Relaxed structures from a DFT study of a neutral Ge atom on Si's site in H-covered Si(001)-2×1, strained by +3.0% in its plane

They can include metastable forms and reference structures, such as a clean host or a free molecule. Learned potentials proposed many of the starting structures, and made any amorphous part.

A slab (GeH48Si223), relaxed in r2SCAN+rVV10 with the first 64 atoms held:
272
Lattice="15.836 0 0 0 15.836 0 0 0 32.5" pbc="T T F"
H 1.154 1.98 6
H 2.805 1.98 6
H 5.113 1.98 6
H 6.764 1.98 6
H 9.072 1.98 6
H 10.723 1.98 6
H 13.031 1.98 6
H 14.682 1.98 6
H 1.154 5.939 6
H 2.805 5.939 6
H 5.113 5.939 6
H 6.764 5.939 6
H 9.072 5.939 6
H 10.723 5.939 6
H 13.031 5.939 6
H 14.682 5.939 6
H 1.154 9.898 6
H 2.805 9.898 6
H 5.113 9.898 6
H 6.764 9.898 6
H 9.072 9.898 6
H 10.723 9.898 6
H 13.031 9.898 6
H 14.682 9.898 6
H 1.154 13.857 6
H 2.805 13.857 6
H 5.113 13.857 6
H 6.764 13.857 6
H 9.072 13.857 6
H 10.723 13.857 6
H 13.031 13.857 6
H 14.682 13.857 6
Si 0 1.98 6.942
Si 3.959 1.98 6.942
Si 7.918 1.98 6.942
Si 11.877 1.98 6.942
Si 0 5.939 6.942
Si 3.959 5.939 6.942
Si 7.918 5.939 6.942
Si 11.877 5.939 6.942
Si 0 9.898 6.942
Si 3.959 9.898 6.942
Si 7.918 9.898 6.942
Si 11.877 9.898 6.942
Si 0 13.857 6.942
Si 3.959 13.857 6.942
Si 7.918 13.857 6.942
Si 11.877 13.857 6.942
Si 0 0 8.273
Si 3.959 0 8.273
Si 7.918 0 8.273
Si 11.877 0 8.273
Si 0 3.959 8.273
Si 3.959 3.959 8.273
Si 7.918 3.959 8.273
Si 11.877 3.959 8.273
Si 0 7.918 8.273
Si 3.959 7.918 8.273
Si 7.918 7.918 8.273
Si 11.877 7.918 8.273
Si 0 11.877 8.273
Si 3.959 11.877 8.273
Si 7.918 11.877 8.273
Si 11.877 11.877 8.273
Si 1.979 0 9.598
Si 5.939 0 9.604
Si 9.898 0 9.597
Si 13.857 0 9.604
Si 1.98 3.959 9.597
Si 5.939 3.959 9.604
Si 9.898 3.959 9.597
Si 13.857 3.959 9.604
Si 1.98 7.918 9.597
Si 5.939 7.918 9.604
Si 9.898 7.918 9.597
Si 13.856 7.918 9.604
Si 1.979 11.877 9.597
Si 5.938 11.877 9.604
Si 9.898 11.877 9.597
Si 13.856 11.877 9.604
Si 1.98 1.98 10.923
Si 5.939 1.98 10.935
Si 9.898 1.98 10.923
Si 13.856 1.98 10.935
Si 1.98 5.939 10.922
Si 5.939 5.939 10.935
Si 9.898 5.939 10.923
Si 13.856 5.939 10.935
Si 1.98 9.897 10.923
Si 5.939 9.897 10.935
Si 9.897 9.897 10.923
Si 13.856 9.897 10.935
Si 1.98 13.856 10.923
Si 5.939 13.856 10.935
Si 9.897 13.856 10.923
Si 13.856 13.856 10.935
Si 0.007 1.98 12.256
Si 3.952 1.98 12.257
Si 7.925 1.979 12.257
Si 11.87 1.98 12.257
Si 0.007 5.938 12.256
Si 3.952 5.939 12.257
Si 7.925 5.938 12.257
Si 11.87 5.939 12.257
Si 0.007 9.897 12.256
Si 3.952 9.898 12.257
Si 7.925 9.897 12.257
Si 11.87 9.898 12.257
Si 0.007 13.856 12.256
Si 3.952 13.857 12.257
Si 7.925 13.856 12.257
Si 11.87 13.857 12.257
Si 0.01 0 13.584
Si 3.949 0 13.585
Si 7.928 0 13.585
Si 11.867 0 13.585
Si 0.01 3.959 13.585
Si 3.949 3.96 13.585
Si 7.928 3.959 13.585
Si 11.867 3.959 13.585
Si 0.01 7.918 13.585
Si 3.949 7.918 13.585
Si 7.928 7.918 13.585
Si 11.867 7.918 13.585
Si 0.01 11.876 13.585
Si 3.949 11.877 13.585
Si 7.928 11.877 13.585
Si 11.867 11.877 13.585
Si 1.979 0 14.935
Si 5.939 0 14.89
Si 9.898 0 14.936
Si 13.857 0 14.889
Si 1.98 3.959 14.936
Si 5.939 3.959 14.89
Si 9.898 3.959 14.937
Si 13.856 3.959 14.89
Si 1.98 7.918 14.936
Si 5.939 7.918 14.89
Si 9.897 7.918 14.937
Si 13.856 7.918 14.89
Si 1.979 11.877 14.936
Si 5.939 11.877 14.89
Si 9.897 11.877 14.937
Si 13.856 11.876 14.89
Si 5.939 1.98 16.208
Si 13.857 1.979 16.207
Si 5.939 5.939 16.208
Si 13.856 5.939 16.208
Si 5.939 9.897 16.208
Si 13.856 9.897 16.208
Si 5.939 13.856 16.208
Si 13.857 13.856 16.207
Si 1.979 1.979 16.274
Si 9.898 1.98 16.275
Si 1.98 5.939 16.275
Si 9.897 5.939 16.276
Si 1.98 9.897 16.275
Si 9.897 9.897 16.276
Si 1.979 13.857 16.274
Si 9.898 13.857 16.275
Si 3.995 1.979 17.568
Si 7.882 1.98 17.57
Si 11.914 1.979 17.569
Si 15.8 1.979 17.569
Si 3.996 5.939 17.57
Si 7.881 5.939 17.571
Si 11.913 5.939 17.571
Si 15.799 5.939 17.57
Si 3.996 9.897 17.57
Si 7.881 9.897 17.571
Si 11.913 9.897 17.571
Si 15.799 9.897 17.57
Si 3.995 13.857 17.568
Si 7.882 13.856 17.57
Si 11.914 13.856 17.569
Si 15.799 13.857 17.569
Si 4.009 0 18.897
Si 7.868 0 18.898
Si 11.928 0 18.897
Si 15.786 0 18.897
Si 4.009 3.958 18.897
Si 7.869 3.959 18.899
Si 11.928 3.958 18.898
Si 15.786 3.958 18.897
Si 4.01 7.918 18.9
Si 7.868 7.918 18.9
Si 11.925 7.918 18.901
Si 15.785 7.918 18.898
Si 4.009 11.878 18.897
Si 7.869 11.877 18.899
Si 11.927 11.878 18.898
Si 15.786 11.878 18.897
Si 1.979 0 20.113
Si 9.898 0 20.112
Si 1.98 3.958 20.113
Si 9.899 3.959 20.116
Si 1.979 7.918 20.115
Si 9.895 7.918 20.12
Si 1.979 11.877 20.113
Si 9.899 11.877 20.115
Si 5.938 0 20.333
Si 13.857 0 20.333
Si 5.938 3.957 20.333
Si 13.858 3.958 20.333
Si 5.939 7.918 20.337
Si 13.856 7.918 20.335
Si 5.938 11.879 20.333
Si 13.857 11.878 20.333
Si 1.979 1.979 21.398
Si 9.898 1.978 21.398
Si 1.979 5.938 21.398
Si 9.896 5.937 21.403
Si 1.979 9.898 21.398
Si 9.896 9.899 21.403
Si 1.98 13.857 21.398
Si 9.898 13.858 21.398
Si 5.938 1.978 21.707
Si 13.857 1.979 21.706
Si 5.936 5.935 21.707
Si 13.857 5.936 21.706
Si 5.936 9.901 21.707
Si 13.857 9.9 21.706
Si 5.938 13.858 21.707
Si 13.857 13.857 21.706
Si 0.133 1.979 22.89
Si 3.826 1.979 22.89
Si 8.051 1.973 22.889
Si 11.744 1.978 22.89
Si 0.133 5.938 22.89
Si 3.824 5.937 22.89
Si 8.046 5.915 22.887
Si 11.747 5.935 22.893
Si 0.133 9.898 22.89
Si 3.824 9.898 22.89
Si 8.046 9.921 22.888
Si 11.746 9.9 22.893
Si 0.133 13.857 22.89
Si 3.826 13.857 22.89
Si 8.051 13.862 22.889
Si 11.744 13.857 22.89
Si 0.77 0 24.066
Si 3.188 0 24.066
Si 8.689 0 24.066
Si 11.108 0 24.066
Si 8.687 3.946 24.068
Si 0.77 3.958 24.066
Si 3.188 3.958 24.066
Si 11.106 3.956 24.068
Si 0.769 7.918 24.065
Si 3.188 7.918 24.065
Ge 8.684 7.918 24.101
Si 11.141 7.918 24.074
Si 0.769 11.878 24.066
Si 3.188 11.878 24.066
Si 8.687 11.89 24.068
Si 11.106 11.88 24.068
H 0.274 0 25.475
H 3.683 0 25.475
H 8.192 -0.001 25.475
H 11.603 0 25.475
H 8.19 3.948 25.476
H 0.274 3.957 25.475
H 3.684 3.958 25.476
H 11.602 3.954 25.477
H 0.274 7.918 25.474
H 3.683 7.918 25.475
H 11.646 7.918 25.479
H 0.273 11.878 25.475
H 3.683 11.878 25.476
H 8.19 11.887 25.477
H 11.602 11.882 25.477
H 8.173 7.917 25.551

A slab (GeH48Si223), relaxed in r2SCAN+rVV10 with the first 64 atoms held:
272
Lattice="15.836 0 0 0 15.836 0 0 0 32.5" pbc="T T F"
H 1.154 1.98 6
H 2.805 1.98 6
H 5.113 1.98 6
H 6.764 1.98 6
H 9.072 1.98 6
H 10.723 1.98 6
H 13.031 1.98 6
H 14.682 1.98 6
H 1.154 5.939 6
H 2.805 5.939 6
H 5.113 5.939 6
H 6.764 5.939 6
H 9.072 5.939 6
H 10.723 5.939 6
H 13.031 5.939 6
H 14.682 5.939 6
H 1.154 9.898 6
H 2.805 9.898 6
H 5.113 9.898 6
H 6.764 9.898 6
H 9.072 9.898 6
H 10.723 9.898 6
H 13.031 9.898 6
H 14.682 9.898 6
H 1.154 13.857 6
H 2.805 13.857 6
H 5.113 13.857 6
H 6.764 13.857 6
H 9.072 13.857 6
H 10.723 13.857 6
H 13.031 13.857 6
H 14.682 13.857 6
Si 0 1.98 6.942
Si 3.959 1.98 6.942
Si 7.918 1.98 6.942
Si 11.877 1.98 6.942
Si 0 5.939 6.942
Si 3.959 5.939 6.942
Si 7.918 5.939 6.942
Si 11.877 5.939 6.942
Si 0 9.898 6.942
Si 3.959 9.898 6.942
Si 7.918 9.898 6.942
Si 11.877 9.898 6.942
Si 0 13.857 6.942
Si 3.959 13.857 6.942
Si 7.918 13.857 6.942
Si 11.877 13.857 6.942
Si 0 0 8.273
Si 3.959 0 8.273
Si 7.918 0 8.273
Si 11.877 0 8.273
Si 0 3.959 8.273
Si 3.959 3.959 8.273
Si 7.918 3.959 8.273
Si 11.877 3.959 8.273
Si 0 7.918 8.273
Si 3.959 7.918 8.273
Si 7.918 7.918 8.273
Si 11.877 7.918 8.273
Si 0 11.877 8.273
Si 3.959 11.877 8.273
Si 7.918 11.877 8.273
Si 11.877 11.877 8.273
Si 1.98 0 9.597
Si 5.939 0 9.604
Si 9.897 0 9.597
Si 13.856 0 9.604
Si 1.98 3.959 9.597
Si 5.939 3.959 9.604
Si 9.897 3.959 9.597
Si 13.857 3.959 9.604
Si 1.98 7.918 9.597
Si 5.939 7.918 9.604
Si 9.898 7.918 9.597
Si 13.856 7.918 9.604
Si 1.98 11.877 9.597
Si 5.938 11.877 9.604
Si 9.897 11.877 9.597
Si 13.856 11.877 9.604
Si 1.98 1.98 10.923
Si 5.939 1.98 10.935
Si 9.897 1.98 10.923
Si 13.856 1.979 10.935
Si 1.98 5.938 10.922
Si 5.939 5.939 10.935
Si 9.897 5.939 10.923
Si 13.856 5.938 10.935
Si 1.98 9.897 10.923
Si 5.939 9.897 10.935
Si 9.897 9.898 10.923
Si 13.856 9.898 10.935
Si 1.98 13.857 10.922
Si 5.939 13.857 10.935
Si 9.897 13.857 10.923
Si 13.856 13.857 10.934
Si 0.007 1.979 12.256
Si 3.952 1.98 12.257
Si 7.925 1.979 12.257
Si 11.87 1.98 12.257
Si 0.007 5.938 12.256
Si 3.952 5.939 12.257
Si 7.925 5.938 12.257
Si 11.87 5.939 12.257
Si 0.007 9.897 12.256
Si 3.952 9.898 12.257
Si 7.925 9.897 12.257
Si 11.869 9.898 12.257
Si 0.007 13.856 12.256
Si 3.952 13.857 12.257
Si 7.925 13.856 12.257
Si 11.869 13.857 12.257
Si 0.01 -0.001 13.584
Si 3.949 0 13.585
Si 7.928 0 13.585
Si 11.866 0 13.585
Si 0.01 3.959 13.585
Si 3.949 3.959 13.585
Si 7.928 3.959 13.585
Si 11.866 3.959 13.585
Si 0.01 7.918 13.585
Si 3.949 7.918 13.585
Si 7.928 7.918 13.585
Si 11.866 7.918 13.585
Si 0.01 11.877 13.584
Si 3.949 11.877 13.585
Si 7.928 11.877 13.585
Si 11.866 11.877 13.585
Si 1.98 0 14.936
Si 5.939 0 14.89
Si 9.897 0 14.937
Si 13.857 0 14.889
Si 1.98 3.959 14.936
Si 5.939 3.959 14.89
Si 9.897 3.959 14.937
Si 13.857 3.959 14.889
Si 1.98 7.918 14.936
Si 5.939 7.918 14.89
Si 9.897 7.918 14.937
Si 13.856 7.918 14.889
Si 1.979 11.878 14.936
Si 5.939 11.877 14.89
Si 9.897 11.877 14.937
Si 13.856 11.877 14.889
Si 5.939 1.98 16.209
Si 13.857 1.979 16.206
Si 5.939 5.939 16.209
Si 13.856 5.939 16.208
Si 5.939 9.897 16.209
Si 13.856 9.898 16.206
Si 5.939 13.857 16.209
Si 13.857 13.856 16.207
Si 1.979 1.979 16.274
Si 9.897 1.98 16.276
Si 1.979 5.939 16.275
Si 9.897 5.939 16.276
Si 1.979 9.898 16.274
Si 9.897 9.897 16.276
Si 1.981 13.857 16.275
Si 9.897 13.857 16.276
Si 3.995 1.978 17.568
Si 7.881 1.981 17.572
Si 11.915 1.979 17.568
Si 15.799 1.979 17.568
Si 3.995 5.938 17.57
Si 7.881 5.939 17.572
Si 11.914 5.938 17.57
Si 15.799 5.939 17.569
Si 3.994 9.899 17.568
Si 7.881 9.896 17.572
Si 11.914 9.898 17.568
Si 15.799 9.898 17.568
Si 3.997 13.856 17.571
Si 7.881 13.857 17.571
Si 11.914 13.856 17.569
Si 15.8 13.857 17.568
Si 4.01 0 18.899
Si 7.868 0.001 18.9
Si 11.928 0 18.897
Si 15.787 0 18.896
Si 4.007 3.957 18.896
Si 7.868 3.96 18.902
Si 11.927 3.958 18.898
Si 15.784 3.959 18.897
Si 4.007 7.92 18.896
Si 7.868 7.917 18.902
Si 11.927 7.919 18.897
Si 15.784 7.918 18.897
Si 4.01 11.877 18.899
Si 7.869 11.876 18.9
Si 11.928 11.877 18.897
Si 15.787 11.877 18.896
Si 1.98 0 20.114
Si 9.899 0.001 20.114
Si 1.977 3.958 20.113
Si 9.899 3.958 20.117
Si 1.977 7.919 20.113
Si 9.899 7.919 20.116
Si 1.98 11.877 20.114
Si 9.899 11.876 20.115
Si 5.939 0.001 20.337
Si 13.858 -0.001 20.332
Si 5.934 3.957 20.334
Si 13.856 3.959 20.334
Si 5.934 7.92 20.334
Si 13.856 7.918 20.334
Si 5.939 11.876 20.337
Si 13.858 11.878 20.332
Si 1.979 1.979 21.398
Si 9.9 1.979 21.402
Si 1.97 5.938 21.396
Si 9.914 5.939 21.396
Si 1.979 9.898 21.398
Si 9.9 9.898 21.402
Si 1.98 13.857 21.398
Si 9.899 13.857 21.397
Si 5.94 1.98 21.712
Si 13.858 1.977 21.704
Si 5.908 5.939 21.696
Si 13.855 5.939 21.708
Si 5.94 9.897 21.712
Si 13.858 9.9 21.704
Si 5.939 13.856 21.708
Si 13.858 13.856 21.705
Si 0.133 1.978 22.889
Si 3.825 1.979 22.892
Si 8.055 1.971 22.895
Si 11.75 1.976 22.89
Si 0.129 5.938 22.891
Si 3.811 5.938 22.889
Ge 8.035 5.938 22.919
Si 11.747 5.938 22.895
Si 0.133 9.899 22.889
Si 3.825 9.897 22.892
Si 8.055 9.905 22.895
Si 11.75 9.9 22.89
Si 0.134 13.856 22.889
Si 3.826 13.856 22.891
Si 8.054 13.856 22.89
Si 11.747 13.856 22.888
Si 0.769 -0.001 24.066
Si 3.188 0 24.067
Si 8.706 3.924 24.096
Si 0.765 3.958 24.066
Si 3.183 3.958 24.067
Si 11.121 3.953 24.072
Si 0.765 7.919 24.066
Si 3.183 7.919 24.066
Si 11.121 7.924 24.072
Si 8.706 7.953 24.096
Si 0.769 11.877 24.066
Si 3.188 11.877 24.067
Si 8.692 11.883 24.067
Si 11.111 11.879 24.066
Si 8.692 15.83 24.067
Si 11.111 15.834 24.066
H 0.273 -0.001 25.475
H 3.683 0 25.476
H 8.22 3.916 25.508
H 0.268 3.956 25.475
H 3.679 3.962 25.475
H 11.629 3.954 25.477
H 0.268 7.92 25.475
H 3.679 7.915 25.475
H 11.629 7.923 25.477
H 8.22 7.96 25.508
H 0.273 11.877 25.475
H 3.683 11.877 25.476
H 8.197 11.882 25.476
H 11.607 11.88 25.475
H 8.197 15.83 25.476
H 11.607 15.833 25.475

A slab (GeH48Si223), relaxed in r2SCAN+rVV10 with the first 64 atoms held:
272
Lattice="15.836 0 0 0 15.836 0 0 0 32.5" pbc="T T F"
H 1.154 1.98 6
H 2.805 1.98 6
H 5.113 1.98 6
H 6.764 1.98 6
H 9.072 1.98 6
H 10.723 1.98 6
H 13.031 1.98 6
H 14.682 1.98 6
H 1.154 5.939 6
H 2.805 5.939 6
H 5.113 5.939 6
H 6.764 5.939 6
H 9.072 5.939 6
H 10.723 5.939 6
H 13.031 5.939 6
H 14.682 5.939 6
H 1.154 9.898 6
H 2.805 9.898 6
H 5.113 9.898 6
H 6.764 9.898 6
H 9.072 9.898 6
H 10.723 9.898 6
H 13.031 9.898 6
H 14.682 9.898 6
H 1.154 13.857 6
H 2.805 13.857 6
H 5.113 13.857 6
H 6.764 13.857 6
H 9.072 13.857 6
H 10.723 13.857 6
H 13.031 13.857 6
H 14.682 13.857 6
Si 0 1.98 6.942
Si 3.959 1.98 6.942
Si 7.918 1.98 6.942
Si 11.877 1.98 6.942
Si 0 5.939 6.942
Si 3.959 5.939 6.942
Si 7.918 5.939 6.942
Si 11.877 5.939 6.942
Si 0 9.898 6.942
Si 3.959 9.898 6.942
Si 7.918 9.898 6.942
Si 11.877 9.898 6.942
Si 0 13.857 6.942
Si 3.959 13.857 6.942
Si 7.918 13.857 6.942
Si 11.877 13.857 6.942
Si 0 0 8.273
Si 3.959 0 8.273
Si 7.918 0 8.273
Si 11.877 0 8.273
Si 0 3.959 8.273
Si 3.959 3.959 8.273
Si 7.918 3.959 8.273
Si 11.877 3.959 8.273
Si 0 7.918 8.273
Si 3.959 7.918 8.273
Si 7.918 7.918 8.273
Si 11.877 7.918 8.273
Si 0 11.877 8.273
Si 3.959 11.877 8.273
Si 7.918 11.877 8.273
Si 11.877 11.877 8.273
Si 1.98 0 9.597
Si 5.939 0 9.604
Si 9.898 0 9.597
Si 13.857 0 9.604
Si 1.98 3.959 9.597
Si 5.939 3.959 9.604
Si 9.897 3.959 9.598
Si 13.857 3.959 9.604
Si 1.98 7.918 9.598
Si 5.939 7.918 9.604
Si 9.898 7.918 9.597
Si 13.857 7.918 9.604
Si 1.979 11.877 9.598
Si 5.938 11.877 9.604
Si 9.898 11.877 9.597
Si 13.856 11.877 9.604
Si 1.98 1.98 10.923
Si 5.939 1.98 10.935
Si 9.898 1.98 10.923
Si 13.857 1.98 10.935
Si 1.98 5.938 10.923
Si 5.939 5.939 10.935
Si 9.897 5.939 10.923
Si 13.857 5.938 10.935
Si 1.98 9.897 10.923
Si 5.939 9.897 10.935
Si 9.897 9.897 10.923
Si 13.856 9.897 10.935
Si 1.98 13.857 10.922
Si 5.938 13.857 10.934
Si 9.897 13.857 10.923
Si 13.856 13.857 10.934
Si 0.007 1.979 12.257
Si 3.952 1.98 12.257
Si 7.925 1.979 12.257
Si 11.87 1.98 12.257
Si 0.007 5.938 12.257
Si 3.952 5.939 12.257
Si 7.925 5.938 12.257
Si 11.87 5.939 12.257
Si 0.007 9.897 12.257
Si 3.952 9.898 12.257
Si 7.925 9.897 12.257
Si 11.87 9.898 12.257
Si 0.007 13.856 12.256
Si 3.952 13.857 12.256
Si 7.925 13.856 12.256
Si 11.87 13.857 12.256
Si 0.01 -0.001 13.584
Si 3.949 0 13.585
Si 7.928 0 13.585
Si 11.867 0 13.584
Si 0.01 3.959 13.585
Si 3.949 3.959 13.585
Si 7.928 3.959 13.585
Si 11.867 3.959 13.585
Si 0.01 7.918 13.585
Si 3.949 7.918 13.585
Si 7.928 7.918 13.585
Si 11.867 7.918 13.585
Si 0.01 11.877 13.584
Si 3.949 11.877 13.585
Si 7.928 11.877 13.585
Si 11.867 11.878 13.584
Si 1.979 -0.001 14.935
Si 5.938 0 14.89
Si 9.898 -0.001 14.935
Si 13.857 0 14.89
Si 1.98 3.959 14.937
Si 5.939 3.959 14.891
Si 9.897 3.959 14.937
Si 13.857 3.959 14.89
Si 1.98 7.918 14.937
Si 5.939 7.918 14.891
Si 9.897 7.918 14.937
Si 13.857 7.918 14.89
Si 1.979 11.878 14.935
Si 5.938 11.877 14.89
Si 9.898 11.878 14.935
Si 13.856 11.877 14.89
Si 5.939 1.979 16.208
Si 13.857 1.98 16.208
Si 5.939 5.939 16.209
Si 13.857 5.939 16.209
Si 5.939 9.898 16.208
Si 13.856 9.897 16.208
Si 5.938 13.857 16.209
Si 13.856 13.856 16.208
Si 1.979 1.978 16.273
Si 9.899 1.978 16.274
Si 1.98 5.939 16.276
Si 9.897 5.939 16.277
Si 1.978 9.899 16.273
Si 9.899 9.899 16.273
Si 1.98 13.857 16.275
Si 9.897 13.857 16.275
Si 3.993 1.977 17.568
Si 7.884 1.977 17.568
Si 11.914 1.979 17.57
Si 15.8 1.98 17.57
Si 3.997 5.938 17.572
Si 7.88 5.939 17.572
Si 11.913 5.938 17.57
Si 15.8 5.939 17.57
Si 3.993 9.9 17.568
Si 7.884 9.9 17.568
Si 11.913 9.897 17.57
Si 15.8 9.898 17.57
Si 3.996 13.857 17.571
Si 7.881 13.857 17.571
Si 11.913 13.856 17.569
Si 15.8 13.857 17.569
Si 4.009 0 18.9
Si 7.868 0 18.9
Si 11.926 0 18.897
Si 15.787 0 18.897
Si 4.007 3.955 18.896
Si 7.871 3.955 18.897
Si 11.926 3.959 18.899
Si 15.787 3.959 18.899
Si 4.006 7.922 18.896
Si 7.871 7.922 18.897
Si 11.926 7.918 18.899
Si 15.787 7.918 18.899
Si 4.009 11.877 18.9
Si 7.868 11.877 18.9
Si 11.926 11.877 18.897
Si 15.787 11.877 18.897
Si 1.979 0 20.115
Si 9.898 0 20.115
Si 1.979 3.959 20.118
Si 9.898 3.959 20.118
Si 1.979 7.918 20.118
Si 9.898 7.918 20.118
Si 1.979 11.877 20.115
Si 9.898 11.877 20.116
Si 13.857 -0.002 20.331
Si 5.939 3.932 20.322
Si 13.857 3.958 20.334
Si 5.939 7.945 20.322
Si 13.857 7.918 20.334
Si 5.939 11.88 20.338
Si 13.857 11.878 20.331
Si 5.939 15.833 20.338
Si 1.978 1.979 21.401
Si 9.899 1.979 21.401
Si 1.972 5.938 21.405
Si 9.906 5.939 21.406
Si 1.978 9.898 21.401
Si 9.899 9.898 21.401
Si 1.979 13.857 21.399
Si 9.898 13.857 21.4
Si 5.939 1.974 21.713
Si 13.856 1.977 21.703
Ge 5.939 5.939 21.724
Si 13.857 5.939 21.707
Si 5.939 9.904 21.713
Si 13.856 9.9 21.703
Si 5.939 13.857 21.71
Si 13.856 13.856 21.706
Si 0.129 1.976 22.889
Si 3.822 1.98 22.895
Si 8.055 1.98 22.895
Si 11.748 1.976 22.89
Si 0.126 5.938 22.894
Si 3.792 5.938 22.921
Si 8.085 5.938 22.922
Si 11.752 5.938 22.894
Si 0.129 9.9 22.889
Si 3.822 9.896 22.895
Si 8.055 9.896 22.895
Si 11.748 9.9 22.89
Si 0.132 13.856 22.89
Si 3.825 13.856 22.892
Si 8.052 13.856 22.893
Si 11.745 13.856 22.89
Si 0.767 -0.001 24.067
Si 3.186 -0.001 24.068
Si 8.691 -0.001 24.069
Si 11.11 -0.001 24.067
Si 0.754 3.955 24.071
Si 3.171 3.951 24.082
Si 8.706 3.951 24.083
Si 11.124 3.955 24.071
Si 0.753 7.922 24.071
Si 3.171 7.926 24.082
Si 8.707 7.926 24.083
Si 11.124 7.922 24.071
Si 0.767 11.878 24.067
Si 3.186 11.877 24.068
Si 8.691 11.877 24.068
Si 11.11 11.878 24.067
H 0.271 -0.002 25.476
H 3.68 -0.001 25.478
H 11.606 -0.001 25.476
H 3.662 3.943 25.493
H 8.216 3.943 25.494
H 0.249 3.952 25.477
H 11.629 3.953 25.477
H 0.249 7.924 25.477
H 3.662 7.934 25.493
H 8.216 7.933 25.494
H 11.629 7.924 25.477
H 0.271 11.878 25.476
H 3.68 11.878 25.478
H 8.197 11.877 25.478
H 11.606 11.877 25.476
H 8.197 15.834 25.478
